Relaxed surfaces of Mn3N (Pmma)

Miller indices refer to the conventional cell with roughly a = 4.1 Å, b = 3.9 Å, c = 12.0 Å. A slab's termination, or an adsorbate's site, needn't be the most stable one. Unless it was free, the lattice is the bulk crystal's, which may come from another functional.

A (001) slab (12 Mn and 4 N atoms, net moment 0.4 μB), relaxed in RPBE with the first 7 atoms held:
16
Lattice="3.8472 0 0 0 3.9576 0 0 0 23.8065" pbc="T T F"
N 0 0.989 6.004
Mn 1.924 0.989 6.326
Mn 0 2.968 6.294
Mn 0 0.989 7.942
Mn 1.924 2.968 7.995
Mn 1.924 0.989 9.436
Mn 0 2.968 9.369
Mn 0 0.989 11.165
Mn 1.924 2.968 11.202
N 0 2.968 11.287
Mn 1.924 0.989 13.104
N 0 0.989 13.221
Mn 0 2.968 13.321
Mn 1.924 2.968 15.187
Mn 0 0.989 15.32
N 0 2.968 15.364

A (001) slab with C added as an adsorbate (1 C, 48 Mn and 16 N atoms, net moment 0.9 μB), relaxed in RPBE with the first 36 atoms held:
65
Lattice="0 7.9152 0 -7.6945 -3.9576 0 0 0 23.8065" pbc="T T F"
N -3.847 -0.989 5.941
N -3.847 2.968 5.941
N 0 2.968 5.941
N 0 6.926 5.941
Mn -3.847 0.989 5.989
Mn 0 0.989 5.989
Mn -3.847 4.947 5.989
Mn 0 4.947 5.989
Mn -5.771 -0.989 6.123
Mn -1.924 -0.989 6.123
Mn -5.771 2.968 6.123
Mn -1.924 2.968 6.123
Mn -3.847 -0.989 7.984
Mn -3.847 2.968 7.984
Mn 0 2.968 7.984
Mn 0 6.926 7.984
N -3.847 0.989 8.09
N 0 0.989 8.09
N -3.847 4.947 8.09
N 0 4.947 8.09
Mn -5.771 -2.968 8.208
Mn -5.771 0.989 8.208
Mn -1.924 0.989 8.208
Mn -1.924 4.947 8.208
N -3.847 -0.989 10.005
N -3.847 2.968 10.005
N 0 2.968 10.005
N 0 6.926 10.005
Mn -5.771 -0.989 10.098
Mn -1.924 -0.989 10.098
Mn -5.771 2.968 10.098
Mn -1.924 2.968 10.098
Mn -3.847 0.989 10.166
Mn 0 0.989 10.166
Mn -3.847 4.947 10.166
Mn 0 4.947 10.166
Mn -3.828 -0.989 11.937
Mn -5.771 1.009 11.857
Mn -1.924 0.989 11.874
Mn -7.693 2.968 11.932
Mn -3.849 2.968 11.932
Mn -0.02 2.968 11.937
Mn -5.771 4.927 11.857
Mn -1.924 4.947 11.874
Mn -5.771 -0.989 13.241
Mn -1.922 -0.989 13.32
Mn -5.771 2.968 13.349
Mn -1.925 2.968 13.32
Mn -7.682 -2.966 13.369
Mn -7.682 0.988 13.369
Mn -3.86 0.988 13.369
Mn -3.86 4.949 13.369
Mn -1.924 0.989 14.985
Mn -7.666 2.968 15.007
Mn -3.876 2.968 15.007
Mn -1.924 4.947 14.985
Mn -5.771 -2.93 15.067
Mn -3.836 -0.989 15.053
Mn -5.771 0.951 15.067
Mn -0.012 2.968 15.053
C -5.771 -0.989 15.179
N -0.037 0.935 15.305
N -3.81 1.044 15.305
N -3.81 4.893 15.305
N -0.037 5.001 15.305

A (001) slab with C added as an adsorbate (1 C, 48 Mn and 16 N atoms, net moment 0.7 μB), relaxed in RPBE with the first 28 atoms held:
65
Lattice="0 7.9152 0 -7.6945 -3.9576 0 0 0 23.8065" pbc="T T F"
N -3.847 0.989 6.004
N 0 0.989 6.004
N -3.847 4.947 6.004
N 0 4.947 6.004
Mn -5.771 -2.968 6.326
Mn -3.847 -0.989 6.294
Mn -5.771 0.989 6.326
Mn -1.924 0.989 6.326
Mn -3.847 2.968 6.294
Mn 0 2.968 6.294
Mn -1.924 4.947 6.326
Mn 0 6.926 6.294
Mn -3.847 0.989 7.942
Mn 0 0.989 7.942
Mn -3.847 4.947 7.942
Mn 0 4.947 7.942
Mn -5.771 -0.989 7.995
Mn -1.924 -0.989 7.995
Mn -5.771 2.968 7.995
Mn -1.924 2.968 7.995
Mn -5.771 -2.968 9.436
Mn -3.847 -0.989 9.369
Mn -5.771 0.989 9.436
Mn -1.924 0.989 9.436
Mn -3.847 2.968 9.369
Mn 0 2.968 9.369
Mn -1.924 4.947 9.436
Mn 0 6.926 9.369
Mn -7.682 -2.968 11.162
Mn -5.771 -0.99 11.216
Mn -1.924 -0.989 11.201
Mn -7.684 0.989 11.166
Mn -3.858 0.989 11.166
Mn -5.771 2.969 11.216
Mn -1.924 2.968 11.201
Mn -3.859 4.947 11.162
N -7.694 -0.988 11.279
N -3.848 -0.988 11.279
N -7.694 2.967 11.279
N -3.848 2.967 11.279
Mn -1.919 0.989 13.097
Mn -1.928 4.947 13.097
Mn -5.771 -2.968 13.168
Mn -5.771 0.989 13.233
N -3.832 0.989 13.198
N 0 0.989 13.207
N -3.847 4.947 13.207
N -0.016 4.947 13.198
Mn -7.692 -0.991 13.297
Mn -3.85 -0.991 13.297
Mn -7.692 2.97 13.297
Mn -3.85 2.97 13.297
Mn -1.924 -0.989 15.17
Mn -5.771 -0.902 15.178
Mn -5.771 2.881 15.178
Mn -1.924 2.968 15.17
Mn -7.592 -2.968 15.339
N -3.822 -1.022 15.318
N -0.025 2.936 15.318
N -3.822 3.001 15.318
Mn -3.95 4.947 15.339
N -0.025 6.958 15.318
C -5.771 0.99 15.404
Mn -3.817 0.989 15.384
Mn -0.03 4.947 15.384

A (001) slab (48 Mn and 16 N atoms, net moment 1.4 μB), relaxed in RPBE with the first 36 atoms held:
64
Lattice="0 7.9152 0 -7.6945 -3.9576 0 0 0 23.8065" pbc="T T F"
N -3.847 -0.989 5.941
N -3.847 2.968 5.941
N 0 2.968 5.941
N 0 6.926 5.941
Mn -3.847 0.989 5.989
Mn 0 0.989 5.989
Mn -3.847 4.947 5.989
Mn 0 4.947 5.989
Mn -5.771 -0.989 6.123
Mn -1.924 -0.989 6.123
Mn -5.771 2.968 6.123
Mn -1.924 2.968 6.123
Mn -3.847 -0.989 7.984
Mn -3.847 2.968 7.984
Mn 0 2.968 7.984
Mn 0 6.926 7.984
N -3.847 0.989 8.09
N 0 0.989 8.09
N -3.847 4.947 8.09
N 0 4.947 8.09
Mn -5.771 -2.968 8.208
Mn -5.771 0.989 8.208
Mn -1.924 0.989 8.208
Mn -1.924 4.947 8.208
N -3.847 -0.989 10.005
N -3.847 2.968 10.005
N 0 2.968 10.005
N 0 6.926 10.005
Mn -5.771 -0.989 10.098
Mn -1.924 -0.989 10.098
Mn -5.771 2.968 10.098
Mn -1.924 2.968 10.098
Mn -3.847 0.989 10.166
Mn 0 0.989 10.166
Mn -3.847 4.947 10.166
Mn 0 4.947 10.166
Mn -3.844 -0.989 11.936
Mn -5.771 0.991 11.858
Mn -1.924 0.989 11.857
Mn -7.69 2.968 11.933
Mn -3.851 2.968 11.933
Mn -0.004 2.968 11.936
Mn -5.771 4.945 11.858
Mn -1.924 4.947 11.857
Mn -5.771 -0.989 13.3
Mn -5.771 2.968 13.313
Mn -1.927 2.968 13.303
Mn -1.921 6.926 13.303
Mn -3.847 0.989 13.358
Mn 0 0.99 13.358
Mn -3.847 4.948 13.358
Mn 0 4.946 13.358
Mn -5.771 -2.956 14.974
Mn -3.839 -0.989 15.004
Mn -5.771 0.977 14.974
Mn -1.924 0.989 14.973
Mn -7.69 2.968 15.009
Mn -3.851 2.968 15.009
Mn -0.008 2.968 15.004
Mn -1.924 4.947 14.973
N -3.847 0.988 15.296
N 0 0.99 15.296
N -3.847 4.948 15.296
N 0 4.946 15.296

A (001) slab with O added as an adsorbate (48 Mn, 16 N and 1 O atoms, net moment 1.8 μB), relaxed in RPBE with the first 28 atoms held:
65
Lattice="0 7.9152 0 -7.6945 -3.9576 0 0 0 23.8065" pbc="T T F"
N -3.847 0.989 6.004
N 0 0.989 6.004
N -3.847 4.947 6.004
N 0 4.947 6.004
Mn -5.771 -2.968 6.326
Mn -3.847 -0.989 6.294
Mn -5.771 0.989 6.326
Mn -1.924 0.989 6.326
Mn -3.847 2.968 6.294
Mn 0 2.968 6.294
Mn -1.924 4.947 6.326
Mn 0 6.926 6.294
Mn -3.847 0.989 7.942
Mn 0 0.989 7.942
Mn -3.847 4.947 7.942
Mn 0 4.947 7.942
Mn -5.771 -0.989 7.995
Mn -1.924 -0.989 7.995
Mn -5.771 2.968 7.995
Mn -1.924 2.968 7.995
Mn -5.771 -2.968 9.436
Mn -3.847 -0.989 9.369
Mn -5.771 0.989 9.436
Mn -1.924 0.989 9.436
Mn -3.847 2.968 9.369
Mn 0 2.968 9.369
Mn -1.924 4.947 9.436
Mn 0 6.926 9.369
Mn -5.771 -0.989 11.214
Mn -7.679 0.99 11.156
Mn -3.846 0.99 11.167
Mn -0.001 0.99 11.167
Mn -5.771 2.969 11.214
Mn -1.924 2.975 11.187
Mn -3.863 4.948 11.156
Mn -1.924 6.92 11.188
N -3.846 -0.989 11.286
N -3.846 2.969 11.286
N -0.001 2.969 11.286
N -0.001 6.926 11.286
Mn -1.924 4.948 13.013
Mn -5.78 0.99 13.135
Mn -1.924 0.989 13.129
Mn -5.762 4.948 13.135
N -3.845 0.99 13.215
N -0.002 0.99 13.215
N -3.836 4.947 13.221
N -0.011 4.947 13.221
Mn -3.843 -0.992 13.313
Mn -3.843 2.972 13.312
Mn -0.004 2.972 13.313
Mn -0.004 6.923 13.313
Mn -5.771 -0.989 15.16
Mn -5.77 2.968 15.16
N -7.667 -1.019 15.348
N -3.874 -0.96 15.349
Mn -3.798 0.99 15.307
Mn -0.048 0.99 15.308
N -3.874 2.939 15.348
N -7.667 2.998 15.349
Mn -1.923 3.052 15.331
Mn -1.923 6.843 15.332
Mn -3.791 4.947 15.396
Mn -0.055 4.947 15.396
O -1.923 4.947 16.152

A (001) slab with O added as an adsorbate (48 Mn, 16 N and 1 O atoms, net moment 0.7 μB), relaxed in RPBE with the first 36 atoms held:
65
Lattice="0 7.9152 0 -7.6945 -3.9576 0 0 0 23.8065" pbc="T T F"
N -3.847 -0.989 5.941
N -3.847 2.968 5.941
N 0 2.968 5.941
N 0 6.926 5.941
Mn -3.847 0.989 5.989
Mn 0 0.989 5.989
Mn -3.847 4.947 5.989
Mn 0 4.947 5.989
Mn -5.771 -0.989 6.123
Mn -1.924 -0.989 6.123
Mn -5.771 2.968 6.123
Mn -1.924 2.968 6.123
Mn -3.847 -0.989 7.984
Mn -3.847 2.968 7.984
Mn 0 2.968 7.984
Mn 0 6.926 7.984
N -3.847 0.989 8.09
N 0 0.989 8.09
N -3.847 4.947 8.09
N 0 4.947 8.09
Mn -5.771 -2.968 8.208
Mn -5.771 0.989 8.208
Mn -1.924 0.989 8.208
Mn -1.924 4.947 8.208
N -3.847 -0.989 10.005
N -3.847 2.968 10.005
N 0 2.968 10.005
N 0 6.926 10.005
Mn -5.771 -0.989 10.098
Mn -1.924 -0.989 10.098
Mn -5.771 2.968 10.098
Mn -1.924 2.968 10.098
Mn -3.847 0.989 10.166
Mn 0 0.989 10.166
Mn -3.847 4.947 10.166
Mn 0 4.947 10.166
Mn -5.771 -2.959 11.865
Mn -7.687 -0.989 11.937
Mn -3.855 -0.989 11.937
Mn -5.771 0.98 11.865
Mn -1.924 0.989 11.855
Mn -7.688 2.968 11.93
Mn -3.854 2.968 11.93
Mn -1.924 4.947 11.855
Mn -5.771 -0.989 13.348
Mn -1.935 -0.989 13.303
Mn -5.771 2.968 13.341
Mn -1.912 2.968 13.303
Mn -3.848 0.996 13.364
Mn 0 0.983 13.364
Mn -3.848 4.94 13.364
Mn 0 4.954 13.364
Mn -3.765 -0.989 15.048
Mn -1.924 0.989 14.969
Mn -5.771 1.058 15.043
Mn -3.818 2.968 14.995
Mn -0.082 2.968 15.048
Mn -5.771 4.879 15.043
Mn -1.924 4.947 14.969
Mn -0.029 6.926 14.995
N -0.036 0.942 15.304
N -3.812 1.037 15.304
N -3.812 4.899 15.304
N -0.036 4.995 15.304
O -5.771 -0.99 15.354

A (001) slab (48 Mn and 16 N atoms, net moment 1.4 μB), relaxed in RPBE with the first 28 atoms held:
64
Lattice="0 7.9152 0 -7.6945 -3.9576 0 0 0 23.8065" pbc="T T F"
N -3.847 0.989 6.004
N 0 0.989 6.004
N -3.847 4.947 6.004
N 0 4.947 6.004
Mn -5.771 -2.968 6.326
Mn -3.847 -0.989 6.294
Mn -5.771 0.989 6.326
Mn -1.924 0.989 6.326
Mn -3.847 2.968 6.294
Mn 0 2.968 6.294
Mn -1.924 4.947 6.326
Mn 0 6.926 6.294
Mn -3.847 0.989 7.942
Mn 0 0.989 7.942
Mn -3.847 4.947 7.942
Mn 0 4.947 7.942
Mn -5.771 -0.989 7.995
Mn -1.924 -0.989 7.995
Mn -5.771 2.968 7.995
Mn -1.924 2.968 7.995
Mn -5.771 -2.968 9.436
Mn -3.847 -0.989 9.369
Mn -5.771 0.989 9.436
Mn -1.924 0.989 9.436
Mn -3.847 2.968 9.369
Mn 0 2.968 9.369
Mn -1.924 4.947 9.436
Mn 0 6.926 9.369
Mn -7.693 -2.968 11.165
Mn -5.771 -0.989 11.201
Mn -3.849 0.99 11.165
Mn -5.771 2.969 11.201
Mn -1.924 2.97 11.201
Mn -3.848 4.948 11.166
Mn 0 4.948 11.166
Mn -1.924 6.925 11.201
N -3.847 -0.989 11.286
N -3.847 2.969 11.286
N 0 2.969 11.286
N 0 6.926 11.286
Mn -5.771 -2.968 13.099
Mn -5.771 0.99 13.099
Mn -1.924 0.989 13.097
Mn -1.924 4.948 13.1
N -3.847 0.99 13.219
N 0 0.99 13.219
N -3.847 4.947 13.219
N 0 4.947 13.219
Mn -3.847 -0.988 13.318
Mn -3.847 2.968 13.317
Mn 0 2.968 13.318
Mn -0.001 6.927 13.318
Mn -5.771 -0.989 15.182
Mn -5.77 2.968 15.182
Mn -1.923 2.973 15.176
Mn -1.923 6.922 15.177
Mn -3.837 0.99 15.318
Mn -0.009 0.99 15.318
Mn -3.846 4.947 15.317
Mn -0.001 4.947 15.317
N -3.847 -0.989 15.362
N -3.847 2.969 15.361
N 0 2.969 15.361
N 0 6.926 15.362
